Relaxed point defects in MgAuZn2 (I4/mmm)

Each is one defect in a periodic cell, named by the atoms that it adds and removes. Nearby atoms may have rearranged, and its site needn't be the most stable one. Unless it was free, the lattice is the bulk crystal's, which may come from another functional.

One Zn vacancy (Au12Mg12Zn23), relaxed in r2SCAN:
47
Lattice="-6.0413 -6.0413 -3.8622 6.0413 -6.0413 -3.8622 4.0276 -4.0276 7.7243" pbc="T T T"
Mg 0.014 -11.806 -7.382
Mg -1.763 -10.071 -4.18
Mg 1.793 -10.076 -4.133
Au -0.003 -7.963 -3.918
Au 4.031 -8.083 -3.842
Zn 3.933 -10.155 -1.953
Zn -0.012 -10.058 -2.015
Zn -1.983 -8.096 -1.981
Zn 1.982 -8.112 -1.995
Zn 2.011 -12.077 -1.944
Zn 6.061 -8.062 -1.945
Zn -3.915 -6.157 -1.9
Zn 3.913 -6.149 -1.941
Zn -0.013 -6.031 -1.898
Zn -1.984 -4.006 -1.894
Zn 1.991 -4 -1.906
Au 6.017 -10.085 -0.071
Au 2.002 -10.086 -0.035
Au -1.99 -10.049 0.007
Mg 0.005 -8.065 0.007
Mg 3.995 -8.101 -0.038
Au -2.019 -6.065 0.047
Au 6.05 -6.148 -0.05
Au 2.013 -6.033 0.007
Au 2.009 -2.014 0.002
Mg -0.008 -4.048 0.055
Mg 4.01 -12.292 0.223
Zn 4.054 -5.987 1.834
Zn 2.125 -4.02 1.845
Zn 1.909 -11.988 1.91
Zn 6.125 -11.991 1.908
Zn 4.029 -10.068 1.889
Zn 6.005 -8.088 1.91
Zn 2.024 -8.05 1.924
Zn 8.11 -10.059 2.025
Zn -0.041 -10.036 2.001
Zn -2.004 -8.087 2.01
Zn -0.029 -6.07 1.987
Mg 2.08 -5.981 3.844
Mg 5.985 -6.01 3.835
Mg 6.006 -10.053 3.867
Mg 2.033 -10.045 3.867
Au 0.105 -8.026 3.931
Au 4.019 -8.03 3.873
Au 7.953 -8.042 3.899
Mg 2.038 -2.087 3.891
Zn 4.028 -5.956 5.899
